Relaxed structures from a DFT study of the Mo-terminated A15 Mo3Al(001) / 8.2 F atoms per nm² / AlMo2-terminated A15 Mo3Al(001) junction

They can include metastable forms and reference structures, such as a clean host or a free molecule. Learned potentials proposed many of the starting structures, and made any amorphous part.

The stack (Al25F6Mo75), relaxed in r2SCAN under constraints:
106
Lattice="6.9949 0 0 -3.4975 10.4924 0 0 0 36" pbc="T T F"
Al 0 0 6.5
Mo 4.372 0.874 6.5
Mo -0.874 2.623 6.5
Al 3.497 3.497 6.5
Mo 0.874 4.372 6.5
Mo 2.623 6.121 6.5
Al 0 6.995 6.5
Mo -2.623 7.869 6.5
Mo -0.874 9.618 6.5
Mo 1.749 1.749 7.737
Mo -1.749 5.246 7.737
Mo 1.749 8.744 7.737
Al 3.497 0 8.973
Mo 6.121 0.874 8.973
Mo 4.372 2.623 8.973
Al 0 3.497 8.973
Mo 2.623 4.372 8.973
Mo 0.874 6.121 8.973
Al 3.497 6.995 8.973
Mo -0.874 7.869 8.973
Mo -2.623 9.618 8.973
Mo 1.749 1.748 10.181
Mo -1.746 5.256 10.188
Mo 1.75 8.741 10.183
Al 0.004 0.004 11.438
Mo 4.377 0.878 11.436
Al 3.501 3.508 11.394
Mo 0.864 4.368 11.443
Mo 2.614 6.112 11.436
Al 0.009 6.997 11.437
Mo -2.616 7.866 11.446
Mo -0.876 9.616 11.438
Mo -0.875 2.628 11.453
Mo 1.754 1.748 12.717
Mo -1.741 5.264 12.733
Mo 1.752 8.747 12.698
Mo 4.334 2.644 13.826
Mo 2.582 4.352 13.806
Al 3.528 0.008 13.856
Mo 6.177 0.861 13.935
Al 0.01 3.505 13.949
Mo 0.816 6.123 13.917
Al 3.445 6.986 13.862
Mo -0.887 7.849 13.933
Mo -2.613 9.61 13.937
Mo 1.691 1.58 15.174
Mo 5.083 5.26 15.21
Mo 1.734 8.68 15.23
F 4.771 3.143 15.887
F 2.938 4.678 15.922
Mo 4.722 1.046 16.21
Mo 4.345 7.898 16.205
Mo -0.674 9.732 16.242
Al 2.271 6.23 16.456
Mo -0.324 6.907 16.618
Mo 3.433 10.355 16.748
F 1.861 2.67 17.03
F -0.558 3.61 17.585
F 1.216 5.464 17.707
F 3.847 4.133 18.009
Mo 1.73 8.502 18.037
Al 1.908 1.259 18.159
Al -1.589 4.866 18.396
Mo 4.414 0.352 18.624
Al -0.655 2.132 18.625
Mo 4.133 7.29 18.646
Mo -1.065 9.055 18.58
Mo 0.08 6.659 19.477
Mo 3.557 10.063 19.578
Mo 3.693 2.827 19.664
Al 1.844 4.757 20.796
Mo 2.683 7.389 20.85
Mo 0.941 9.114 20.838
Mo 2.687 0.401 20.868
Mo 0.975 2.155 20.87
Mo -0.795 3.883 20.932
Mo 4.486 5.646 20.94
Al 5.362 1.246 20.975
Al -1.68 8.258 20.977
Mo 0.093 6.492 22.01
Mo 3.577 2.999 22.063
Mo 3.567 9.997 22.076
Mo 0.964 3.888 23.349
Al 1.822 8.238 23.345
Mo 4.447 0.378 23.374
Al 1.821 1.251 23.357
Mo 6.205 2.136 23.374
Al 5.329 4.758 23.381
Mo 2.691 5.614 23.357
Mo 4.442 7.367 23.375
Mo -0.797 9.121 23.382
Mo 3.575 3 24.569
Mo 0.078 6.498 24.569
Mo 3.575 9.995 24.569
Mo 2.701 0.377 25.806
Al 5.324 1.252 25.806
Mo 0.952 2.126 25.806
Mo -0.797 3.875 25.806
Al 1.827 4.749 25.806
Mo 4.45 5.624 25.806
Mo 2.701 7.372 25.806
Al -1.671 8.247 25.806
Mo 0.952 9.121 25.806
Mo 3.575 3 27.042
Mo 0.078 6.498 27.042
Mo 3.575 9.995 27.042

The stack (Al25F6Mo75), relaxed in r2SCAN under constraints:
106
Lattice="6.9949 0 0 -3.4975 10.4924 0 0 0 36" pbc="T T F"
Al 0 0 6.5
Mo 4.372 0.874 6.5
Mo -0.874 2.623 6.5
Al 3.497 3.497 6.5
Mo 0.874 4.372 6.5
Mo 2.623 6.121 6.5
Al 0 6.995 6.5
Mo -2.623 7.869 6.5
Mo -0.874 9.618 6.5
Mo 1.749 1.749 7.737
Mo -1.749 5.246 7.737
Mo 1.749 8.744 7.737
Al 3.497 0 8.973
Mo 6.121 0.874 8.973
Mo 4.372 2.623 8.973
Al 0 3.497 8.973
Mo 2.623 4.372 8.973
Mo 0.874 6.121 8.973
Al 3.497 6.995 8.973
Mo -0.874 7.869 8.973
Mo -2.623 9.618 8.973
Mo 1.746 1.745 10.193
Mo -1.746 5.247 10.203
Mo 1.751 8.748 10.183
Al 0.01 0 11.435
Mo 4.377 0.875 11.433
Al 3.517 3.477 11.402
Mo 0.872 4.357 11.428
Mo 2.623 6.112 11.415
Al 0.008 6.995 11.428
Mo -2.616 7.867 11.43
Mo -0.874 9.616 11.429
Mo -0.869 2.619 11.465
Mo 1.74 8.757 12.698
Mo 1.738 1.744 12.775
Mo -1.727 5.259 12.753
Mo 2.612 4.41 13.716
Al 3.529 0 13.847
Al 3.449 7.009 13.832
Mo 6.113 0.839 13.905
Mo 4.337 2.643 13.906
Al 0.004 3.504 13.937
Mo 0.851 6.095 13.881
Mo -0.889 7.879 13.905
Mo -2.628 9.611 13.941
Mo 1.796 1.598 15.254
Mo 5.09 5.401 15.296
Mo 1.69 8.715 15.251
F 0.293 3.124 15.831
F 4.654 3.311 16.007
Al 2.402 5.961 16.114
Mo 4.272 7.85 16.213
Mo -0.762 9.68 16.195
Mo 4.512 1.119 16.26
Mo -0.141 6.851 16.568
Mo 3.319 10.266 16.658
F 2.22 4.177 16.758
Al 0.463 4.419 17.137
F -0.697 3.36 17.949
Mo 1.797 7.941 18.019
Al 1.79 0.824 18.241
Mo 4.177 6.605 18.439
Mo -1.11 8.629 18.498
Mo 0.856 10.42 18.5
Al 6.289 1.694 18.628
F 3.948 4.431 18.67
F 1.217 4.486 18.862
Mo -0.104 6.217 19.431
Mo 3.411 9.483 19.446
Mo 3.653 2.41 19.527
Al 1.638 4.228 20.724
Mo 4.317 5.073 20.771
Mo 2.533 6.891 20.795
Mo 0.784 8.604 20.764
Mo -0.948 10.364 20.8
Al 5.201 0.711 20.891
Mo 0.809 1.625 20.877
Al -1.87 7.732 20.853
Mo -0.963 3.312 20.99
Mo -0.087 5.981 21.937
Mo 3.396 2.48 21.959
Mo 3.412 9.462 21.989
Al 1.652 0.723 23.303
Mo 6.028 1.612 23.312
Mo 0.79 3.367 23.284
Al 5.136 4.248 23.314
Mo 2.526 5.098 23.256
Mo 4.273 6.853 23.284
Al 1.645 7.719 23.277
Mo -0.969 8.6 23.289
Mo 0.778 10.349 23.297
Mo 3.403 2.475 24.492
Mo -0.094 5.972 24.492
Mo 3.403 9.47 24.492
Al 5.152 0.726 25.728
Mo 0.78 1.601 25.728
Mo -0.969 3.349 25.728
Al 1.654 4.224 25.728
Mo 4.278 5.098 25.728
Mo 2.529 6.847 25.728
Al -1.843 7.721 25.728
Mo 0.78 8.596 25.728
Mo -0.969 10.344 25.728
Mo 3.403 2.475 26.965
Mo -0.094 5.972 26.965
Mo 3.403 9.47 26.965

The stack (Al25F6Mo75), relaxed in r2SCAN under constraints:
106
Lattice="6.9949 0 0 -3.4975 10.4924 0 0 0 36" pbc="T T F"
Al 0 0 6.5
Mo 4.372 0.874 6.5
Mo -0.874 2.623 6.5
Al 3.497 3.497 6.5
Mo 0.874 4.372 6.5
Mo 2.623 6.121 6.5
Al 0 6.995 6.5
Mo -2.623 7.869 6.5
Mo -0.874 9.618 6.5
Mo 1.749 1.749 7.737
Mo -1.749 5.246 7.737
Mo 1.749 8.744 7.737
Al 3.497 0 8.973
Mo 6.121 0.874 8.973
Mo 4.372 2.623 8.973
Al 0 3.497 8.973
Mo 2.623 4.372 8.973
Mo 0.874 6.121 8.973
Al 3.497 6.995 8.973
Mo -0.874 7.869 8.973
Mo -2.623 9.618 8.973
Mo 1.751 1.755 10.183
Mo 5.244 5.246 10.183
Mo 1.749 8.741 10.191
Mo 4.359 0.869 11.437
Mo 6.112 2.609 11.433
Al 3.499 3.494 11.443
Mo 0.876 4.367 11.427
Mo 2.623 6.118 11.439
Al -0.004 6.992 11.427
Mo -2.615 7.88 11.448
Al -3.483 10.481 11.41
Mo -0.868 9.622 11.454
Mo 1.755 1.759 12.737
Mo 5.236 5.256 12.695
Mo 1.742 8.738 12.714
Mo 6.14 0.881 13.783
Al -0.047 3.488 13.841
Mo 4.34 2.612 13.942
Mo 2.603 4.368 13.943
Mo 0.881 6.103 13.884
Al 3.551 7.025 13.858
Mo -0.808 7.875 13.908
Mo -2.601 9.679 13.92
Al 3.518 0.015 13.953
Mo 1.675 1.858 15.167
Mo -1.74 5.267 15.232
Mo 1.821 8.626 15.212
F -2.44 9.684 16.118
Mo 5.816 2.349 16.203
Mo 0.63 4.306 16.196
Mo 2.643 6.121 16.183
Al -2.368 7.93 16.233
F 2.093 10.412 16.485
Mo 3.56 3.711 16.632
Mo 0.171 7.195 16.568
F 3.447 0.357 17.456
F 1.008 0.992 17.716
Al 1.178 9.601 17.893
Mo -1.817 5.958 17.98
Al 1.562 2.633 18.175
Mo -1.017 3.518 18.486
Mo 1.003 5.272 18.486
Mo 2.76 7.188 18.475
F 2.982 9.427 18.468
Al 4.041 1.694 18.584
F -1.572 9.258 18.911
Mo 6.634 1.042 19.438
Mo 3.431 4.356 19.434
Mo -0.049 7.753 19.389
Al -1.807 9.674 20.637
Mo -0.95 5.274 20.729
Mo 4.32 0.062 20.814
Mo 0.785 3.492 20.753
Al 1.682 6.127 20.84
Mo 4.293 6.97 20.793
Mo 2.518 8.727 20.801
Mo 2.551 1.779 20.873
Al 5.131 2.675 20.871
Mo -0.077 0.889 21.894
Mo -0.076 7.921 21.9
Mo 3.422 4.41 21.96
Mo 2.538 0.022 23.237
Al -1.813 6.162 23.246
Mo 2.549 7.039 23.249
Mo -2.688 8.786 23.212
Mo 4.285 1.777 23.276
Al 1.665 2.662 23.269
Mo -0.95 3.53 23.262
Mo 0.8 5.279 23.263
Al 1.678 9.653 23.253
Mo -0.073 0.909 24.453
Mo 3.424 4.407 24.453
Mo -0.073 7.904 24.453
Mo 4.299 0.035 25.689
Mo 2.55 1.784 25.689
Al 5.173 2.658 25.689
Mo 0.801 3.532 25.689
Mo -0.948 5.281 25.689
Al 1.676 6.155 25.689
Mo 4.299 7.03 25.689
Mo 2.55 8.779 25.689
Al -1.822 9.653 25.689
Mo -0.073 0.909 26.926
Mo 3.424 4.407 26.926
Mo -0.073 7.904 26.926

The stack (Al25F6Mo75), relaxed in r2SCAN under constraints:
106
Lattice="6.9949 0 0 -3.4975 10.4924 0 0 0 36" pbc="T T F"
Al 0 0 6.5
Mo 4.372 0.874 6.5
Mo -0.874 2.623 6.5
Al 3.497 3.497 6.5
Mo 0.874 4.372 6.5
Mo 2.623 6.121 6.5
Al 0 6.995 6.5
Mo -2.623 7.869 6.5
Mo -0.874 9.618 6.5
Mo 1.749 1.749 7.737
Mo -1.749 5.246 7.737
Mo 1.749 8.744 7.737
Al 3.497 0 8.973
Mo 6.121 0.874 8.973
Mo 4.372 2.623 8.973
Al 0 3.497 8.973
Mo 2.623 4.372 8.973
Mo 0.874 6.121 8.973
Al 3.497 6.995 8.973
Mo -0.874 7.869 8.973
Mo -2.623 9.618 8.973
Mo 1.747 1.747 10.179
Mo -1.744 5.254 10.2
Mo 1.747 8.743 10.186
Al -0.001 0.003 11.436
Mo 4.381 0.881 11.43
Mo -0.867 2.623 11.435
Al 3.499 3.504 11.399
Mo 0.868 4.368 11.438
Mo 2.617 6.113 11.441
Mo -2.618 7.868 11.43
Mo -0.878 9.619 11.423
Al 0.011 6.989 11.452
Mo 1.756 1.741 12.723
Mo 1.751 8.737 12.709
Mo -1.744 5.262 12.754
Al 3.533 0.002 13.832
Mo 4.345 2.607 13.793
Mo 2.621 4.358 13.82
Al 3.435 7.009 13.847
Mo 6.143 0.877 13.94
Al 0.005 3.462 13.885
Mo -0.881 7.889 13.884
Mo -2.605 9.622 13.916
Mo 0.84 6.063 14.008
Mo 1.851 1.721 15.196
Mo 5.107 5.455 15.247
Mo 1.759 8.767 15.275
Mo 4.519 1.129 16.222
Al 2.509 5.881 16.208
Mo 4.346 7.868 16.202
Mo -0.704 9.719 16.189
F 5.5 3.723 16.448
Mo 0.03 7.042 16.546
F 3.177 2.639 16.642
Mo 3.471 10.247 16.579
Al 0.203 4.325 16.763
F 0.519 2.537 17.037
F 1.924 4.52 17.286
Mo 2.041 7.881 18.088
Al 2.041 0.659 18.359
Mo 4.346 6.593 18.435
Mo 1.118 10.356 18.438
F -0.239 4.275 18.5
Mo -0.826 8.507 18.493
Al -0.454 1.68 18.59
F 4.216 4.437 18.66
Mo 3.673 9.459 19.439
Mo 3.942 2.41 19.465
Mo 0.198 6.11 19.486
Al 5.488 0.708 20.844
Mo 1.123 1.616 20.804
Al 1.961 4.215 20.76
Mo 4.578 5.07 20.793
Mo 2.789 6.848 20.778
Al -1.583 7.685 20.844
Mo 1.085 8.612 20.782
Mo -0.652 10.322 20.798
Mo -0.646 3.338 20.858
Mo 3.717 2.463 21.916
Mo 0.214 5.982 21.939
Mo 3.708 9.463 21.962
Mo 2.832 5.087 23.248
Al 1.955 0.725 23.272
Mo 6.334 1.606 23.261
Mo 1.089 3.357 23.258
Al 5.449 4.225 23.267
Mo 4.58 6.84 23.269
Al 1.958 7.715 23.266
Mo -0.666 8.598 23.267
Mo 1.083 10.346 23.273
Mo 3.706 2.472 24.467
Mo 0.209 5.969 24.467
Mo 3.706 9.467 24.467
Al 5.455 0.723 25.703
Mo 1.083 1.597 25.703
Mo -0.665 3.346 25.703
Al 1.958 4.221 25.703
Mo 4.581 5.095 25.703
Mo 2.832 6.844 25.703
Al -1.54 7.718 25.703
Mo 1.083 8.592 25.703
Mo -0.666 10.341 25.703
Mo 3.706 2.472 26.94
Mo 0.209 5.969 26.94
Mo 3.706 9.467 26.94

The stack (Al24F6Mo72), relaxed in r2SCAN under constraints:
102
Lattice="6.9949 0 0 -3.4975 10.4924 0 0 0 36" pbc="T T F"
Al 0 0 6.5
Mo 4.372 0.874 6.5
Mo -0.874 2.623 6.5
Al 3.497 3.497 6.5
Mo 0.874 4.372 6.5
Mo 2.623 6.121 6.5
Al 0 6.995 6.5
Mo -2.623 7.869 6.5
Mo -0.874 9.618 6.5
Mo 1.749 1.749 7.737
Mo -1.749 5.246 7.737
Mo 1.749 8.744 7.737
Al 3.497 0 8.973
Mo 6.121 0.874 8.973
Mo 4.372 2.623 8.973
Al 0 3.497 8.973
Mo 2.623 4.372 8.973
Mo 0.874 6.121 8.973
Al 3.497 6.995 8.973
Mo -0.874 7.869 8.973
Mo -2.623 9.618 8.973
Mo 1.75 1.751 10.223
Mo 5.239 5.224 10.205
Mo 1.744 8.753 10.199
Al -0.007 0.036 11.438
Mo 4.372 0.884 11.423
Mo -0.874 2.644 11.44
Mo 0.89 4.361 11.438
Al -0.009 6.997 11.363
Mo -0.908 9.613 11.398
Al 3.485 3.48 11.454
Mo 2.645 6.115 11.456
Mo 4.343 7.858 11.453
Mo 5.229 5.263 12.732
Mo 1.802 8.717 12.726
Mo 1.715 1.757 12.837
Mo 0.881 6.122 13.703
Mo 4.437 2.572 13.806
Mo -0.884 7.85 13.763
Mo -2.642 9.556 13.804
Al -0.022 10.431 13.777
Mo 6.01 0.903 13.865
Mo 2.614 4.408 13.883
Al 0.001 3.531 13.978
Al 3.457 6.987 14.232
Mo -1.526 5.492 15.285
Mo 1.423 8.503 15.282
Al 1.95 1.638 15.441
F 3.076 3.118 15.768
F -2.302 10.418 15.822
F 5.724 0.113 15.977
Mo 1.218 5.731 16.179
Mo -1.637 8.186 16.215
F 3.193 0.958 16.585
F 0.864 2.18 16.721
F 5.403 2.52 17.034
Mo 3.304 6.886 17.314
Al -0.074 3.409 17.624
Mo 4.069 4.265 17.709
Mo 2.491 9.457 17.74
Mo -1.114 5.903 17.817
Mo 0.668 7.818 17.815
Al -0.373 10.225 17.847
Mo 1.569 5.212 18.835
Mo -2.042 8.46 18.911
Mo 4.982 1.528 19.003
Al 3.24 3.305 20.074
Mo -1.097 4.166 20.129
Mo 4.129 5.925 20.122
Al 3.308 10.341 20.111
Mo 0.668 2.442 20.221
Al -0.222 6.819 20.198
Mo 2.418 7.691 20.153
Mo 0.681 9.463 20.194
Mo 2.403 0.705 20.255
Mo 1.54 5.069 21.327
Mo 5.033 1.576 21.357
Mo -1.982 8.564 21.362
Mo 0.648 0.698 22.649
Mo 2.41 2.458 22.64
Al -0.213 3.331 22.642
Mo 4.151 4.192 22.619
Mo -1.093 5.938 22.634
Al 3.275 6.815 22.634
Mo 0.653 7.697 22.641
Mo 2.404 9.451 22.626
Al -0.224 10.32 22.665
Mo 5.029 1.573 23.848
Mo 1.531 5.071 23.848
Mo -1.966 8.568 23.848
Mo 2.406 0.699 25.085
Mo 0.657 2.448 25.085
Al 3.28 3.322 25.085
Mo -1.092 4.196 25.085
Mo 4.154 5.945 25.085
Al -0.217 6.819 25.085
Mo 2.406 7.694 25.085
Mo 0.657 9.442 25.085
Al 3.28 10.317 25.085
Mo 5.029 1.573 26.321
Mo 1.531 5.071 26.321
Mo -1.966 8.568 26.321

One of the parted halves (Al14F4Mo41), relaxed in r2SCAN with the first 21 atoms held:
59
Lattice="6.9949 0 0 -3.4975 10.4924 0 0 0 36" pbc="T T F"
Al 0 0 6.5
Mo 4.372 0.874 6.5
Mo -0.874 2.623 6.5
Al 3.497 3.497 6.5
Mo 0.874 4.372 6.5
Mo 2.623 6.121 6.5
Al 0 6.995 6.5
Mo -2.623 7.869 6.5
Mo -0.874 9.618 6.5
Mo 1.749 1.749 7.737
Mo -1.749 5.246 7.737
Mo 1.749 8.744 7.737
Al 3.497 0 8.973
Mo 6.121 0.874 8.973
Mo 4.372 2.623 8.973
Al 0 3.497 8.973
Mo 2.623 4.372 8.973
Mo 0.874 6.121 8.973
Al 3.497 6.995 8.973
Mo -0.874 7.869 8.973
Mo -2.623 9.618 8.973
Mo 1.748 1.743 10.184
Mo 5.242 5.242 10.186
Mo 1.74 8.745 10.175
Al 3.515 3.486 11.416
Mo 0.88 4.358 11.417
Mo 2.638 6.113 11.424
Al 0.012 6.983 11.401
Mo -0.885 9.607 11.43
Al 3.498 10.483 11.43
Mo 4.372 0.88 11.454
Mo -0.862 2.623 11.462
Mo 4.369 7.855 11.451
Mo 1.719 1.742 12.74
Mo -1.727 5.268 12.727
Mo 1.759 8.729 12.723
Mo 2.628 4.34 13.791
Mo -0.887 7.866 13.813
Al -0.042 10.48 13.841
Mo 6.12 0.884 13.925
Al 0.03 3.55 13.906
Mo 0.906 6.115 13.874
Mo -2.662 9.571 13.918
Mo 4.355 2.626 13.97
Al 3.479 6.952 13.989
Mo 1.686 1.626 15.219
Mo 1.637 8.779 15.194
Mo -1.66 5.395 15.264
Mo 4.315 1.051 16.135
Al -0.71 2.717 16.183
Mo 0.135 6.69 16.224
Mo -0.854 9.43 16.156
Mo -2.543 7.958 16.282
Mo 6.636 0.005 16.446
Al 2.622 4.324 16.388
F 2.766 2.713 17.149
F 3.997 5.107 17.13
F 1.408 5.308 17.268
F 3.358 8.92 17.831

One of the parted halves (Al11F2Mo34), relaxed in r2SCAN with the first 15 atoms held:
47
Lattice="6.9949 0 0 -3.4975 10.4924 0 0 0 36" pbc="T T F"
Mo 3.575 3 24.569
Mo 0.078 6.498 24.569
Mo 3.575 9.995 24.569
Mo 2.701 0.377 25.806
Al 5.324 1.252 25.806
Mo 0.952 2.126 25.806
Mo -0.797 3.875 25.806
Al 1.827 4.749 25.806
Mo 4.45 5.624 25.806
Mo 2.701 7.372 25.806
Al -1.671 8.247 25.806
Mo 0.952 9.121 25.806
Mo 3.575 3 27.042
Mo 0.078 6.498 27.042
Mo 3.575 9.995 27.042
F 2.992 7.299 17.07
F 0.629 2.244 17.356
Al 1.839 1.291 18.395
Mo 1.718 8.268 18.392
Al -0.701 2.152 18.646
Mo -0.96 9.112 18.596
Mo 4.376 0.231 18.661
Mo 4.345 7.417 18.665
Mo 3.78 2.931 19.632
Mo 0.028 6.67 19.644
Mo 3.532 9.941 19.586
Al 1.855 4.734 20.695
Mo 2.702 0.397 20.913
Al 5.341 1.238 20.944
Mo 0.954 2.14 20.913
Mo -0.809 3.881 20.852
Mo 4.505 5.62 20.858
Mo 2.713 7.356 20.866
Mo 0.933 9.143 20.947
Al -1.684 8.277 20.996
Mo 3.568 3.002 22.041
Mo 0.122 6.492 22.039
Mo 3.558 10.01 22.08
Mo 0.964 3.889 23.336
Al 5.33 4.745 23.341
Mo 2.695 5.6 23.335
Mo 4.446 0.38 23.375
Al 1.825 1.256 23.373
Mo 6.203 2.137 23.367
Mo 4.452 7.353 23.373
Al 1.839 8.234 23.375
Mo -0.797 9.119 23.399

One of the parted halves (Al13F3Mo41), relaxed in r2SCAN with the first 21 atoms held:
57
Lattice="6.9949 0 0 -3.4975 10.4924 0 0 0 36" pbc="T T F"
Al 0 0 6.5
Mo 4.372 0.874 6.5
Mo -0.874 2.623 6.5
Al 3.497 3.497 6.5
Mo 0.874 4.372 6.5
Mo 2.623 6.121 6.5
Al 0 6.995 6.5
Mo -2.623 7.869 6.5
Mo -0.874 9.618 6.5
Mo 1.749 1.749 7.737
Mo -1.749 5.246 7.737
Mo 1.749 8.744 7.737
Al 3.497 0 8.973
Mo 6.121 0.874 8.973
Mo 4.372 2.623 8.973
Al 0 3.497 8.973
Mo 2.623 4.372 8.973
Mo 0.874 6.121 8.973
Al 3.497 6.995 8.973
Mo -0.874 7.869 8.973
Mo -2.623 9.618 8.973
Mo 1.759 1.757 10.191
Mo 5.245 5.237 10.206
Mo 1.743 8.74 10.164
Al 6.986 0.007 11.406
Mo 4.373 0.892 11.426
Al 3.501 3.506 11.443
Mo 2.62 6.104 11.423
Al -0.002 6.979 11.407
Mo -2.622 7.865 11.414
Mo -0.874 9.621 11.388
Mo -0.861 2.644 11.492
Mo 0.86 4.353 11.504
Mo 1.696 1.756 12.728
Mo 1.754 8.724 12.672
Mo -1.698 5.234 12.791
Al 3.483 6.998 13.815
Mo -0.889 7.895 13.823
Mo -2.623 9.612 13.839
Al -0.001 10.443 13.792
Mo 6.085 0.885 13.89
Mo 4.297 2.561 13.871
Mo 2.618 4.362 13.907
Mo 0.891 6.112 13.884
Al -0.023 3.495 14.351
Mo 1.888 1.597 15.149
Mo 1.743 8.754 15.199
Mo -1.78 5.527 15.308
Mo 4.557 0.799 16.104
F -0.716 3.878 16.1
Al 2.583 5.992 16.147
Mo -2.663 8.07 16.087
Mo -0.761 9.592 16.214
Mo -0.009 6.982 16.293
Mo 0.206 0.097 16.378
F 1.355 5.886 17.472
F 5.841 0.99 17.711

One of the parted halves (Al12F3Mo34), relaxed in r2SCAN with the first 15 atoms held:
49
Lattice="6.9949 0 0 -3.4975 10.4924 0 0 0 36" pbc="T T F"
Mo 3.575 3 24.569
Mo 0.078 6.498 24.569
Mo 3.575 9.995 24.569
Mo 2.701 0.377 25.806
Al 5.324 1.252 25.806
Mo 0.952 2.126 25.806
Mo -0.797 3.875 25.806
Al 1.827 4.749 25.806
Mo 4.45 5.624 25.806
Mo 2.701 7.372 25.806
Al -1.671 8.247 25.806
Mo 0.952 9.121 25.806
Mo 3.575 3 27.042
Mo 0.078 6.498 27.042
Mo 3.575 9.995 27.042
F 2.985 7.36 17.007
F 0.625 2.191 17.323
F 3.943 4.21 17.655
Mo 1.675 8.243 18.33
Al 1.827 1.241 18.369
Al 5.294 4.918 18.506
Mo 4.278 7.474 18.646
Mo -0.927 9.113 18.59
Mo 4.376 0.25 18.686
Al -0.651 2.116 18.666
Mo 3.747 2.834 19.537
Mo 0.032 6.69 19.597
Mo 3.531 9.929 19.588
Al 1.847 4.735 20.708
Mo -0.79 3.882 20.822
Mo 2.712 0.392 20.924
Mo 0.983 2.111 20.903
Mo 2.702 7.357 20.863
Mo 0.94 9.139 20.936
Al 5.351 1.241 20.962
Mo 4.469 5.648 20.959
Al -1.682 8.275 20.993
Mo 3.575 3.005 22.014
Mo 0.1 6.482 22.037
Mo 3.558 10.001 22.084
Mo 0.971 3.886 23.332
Mo 2.693 5.6 23.342
Mo 4.45 0.377 23.381
Al 1.829 1.258 23.376
Mo 6.209 2.138 23.365
Al 5.336 4.732 23.365
Mo 4.447 7.356 23.384
Al 1.832 8.231 23.372
Mo -0.797 9.12 23.398

One of the parted halves (Al14F5Mo41), relaxed in r2SCAN with the first 21 atoms held:
60
Lattice="6.9949 0 0 -3.4975 10.4924 0 0 0 36" pbc="T T F"
Al 0 0 6.5
Mo 4.372 0.874 6.5
Mo -0.874 2.623 6.5
Al 3.497 3.497 6.5
Mo 0.874 4.372 6.5
Mo 2.623 6.121 6.5
Al 0 6.995 6.5
Mo -2.623 7.869 6.5
Mo -0.874 9.618 6.5
Mo 1.749 1.749 7.737
Mo -1.749 5.246 7.737
Mo 1.749 8.744 7.737
Al 3.497 0 8.973
Mo 6.121 0.874 8.973
Mo 4.372 2.623 8.973
Al 0 3.497 8.973
Mo 2.623 4.372 8.973
Mo 0.874 6.121 8.973
Al 3.497 6.995 8.973
Mo -0.874 7.869 8.973
Mo -2.623 9.618 8.973
Mo 1.748 1.748 10.184
Mo 5.244 5.241 10.184
Mo 1.741 8.746 10.17
Al 3.522 3.481 11.413
Mo 0.883 4.355 11.415
Mo 2.638 6.112 11.42
Al 0.013 6.982 11.396
Mo 4.369 7.857 11.444
Mo -0.884 9.612 11.443
Al 3.499 10.484 11.432
Mo 4.369 0.875 11.472
Mo -0.863 2.618 11.462
Mo 1.737 1.738 12.747
Mo -1.723 5.265 12.729
Mo 1.745 8.732 12.715
Mo 2.645 4.349 13.776
Mo -0.902 7.851 13.798
Mo 6.109 0.896 13.907
Al 0.043 3.553 13.9
Mo 0.911 6.113 13.871
Mo -2.654 9.574 13.929
Al -0.058 10.471 13.904
Mo 4.355 2.621 13.983
Al 3.472 6.964 13.955
Mo 1.679 1.665 15.178
Mo 1.647 8.781 15.171
Mo -1.696 5.396 15.253
Al -0.78 2.749 16.142
Mo 4.515 0.838 16.24
Mo 0.095 6.774 16.196
Mo -2.615 7.909 16.28
Mo -0.893 9.359 16.259
Al 2.513 4.468 16.371
Mo 6.728 0.041 16.486
F 2.374 2.908 17.124
F 3.912 5.216 17.115
F 1.347 5.48 17.282
F 3.27 0.106 17.791
F 3.414 8.975 17.868

One of the parted halves (Al11FMo34), relaxed in r2SCAN with the first 15 atoms held:
46
Lattice="6.9949 0 0 -3.4975 10.4924 0 0 0 36" pbc="T T F"
Mo 3.575 3 24.569
Mo 0.078 6.498 24.569
Mo 3.575 9.995 24.569
Mo 2.701 0.377 25.806
Al 5.324 1.252 25.806
Mo 0.952 2.126 25.806
Mo -0.797 3.875 25.806
Al 1.827 4.749 25.806
Mo 4.45 5.624 25.806
Mo 2.701 7.372 25.806
Al -1.671 8.247 25.806
Mo 0.952 9.121 25.806
Mo 3.575 3 27.042
Mo 0.078 6.498 27.042
Mo 3.575 9.995 27.042
F 0.635 2.249 17.356
Al 1.872 1.3 18.382
Mo 1.943 8.424 18.411
Mo 4.369 0.197 18.649
Al -0.704 2.14 18.64
Mo -0.989 9.077 18.586
Mo 4.315 7.342 18.711
Mo 3.781 2.955 19.632
Mo 0.05 6.683 19.645
Mo 3.552 9.987 19.58
Al 1.852 4.736 20.693
Mo -0.805 3.879 20.847
Mo 2.7 0.383 20.911
Al 5.335 1.238 20.938
Mo 0.955 2.138 20.908
Mo 4.495 5.598 20.881
Mo 2.712 7.347 20.883
Mo 0.942 9.133 20.933
Al -1.69 8.27 20.987
Mo 3.57 3 22.039
Mo 0.109 6.493 22.033
Mo 3.561 10.006 22.085
Mo 0.962 3.889 23.335
Al 5.33 4.741 23.348
Mo 2.693 5.6 23.333
Mo 4.444 0.381 23.375
Al 1.825 1.255 23.371
Mo 6.203 2.136 23.361
Mo 4.452 7.353 23.374
Al 1.835 8.235 23.379
Mo -0.792 9.116 23.392
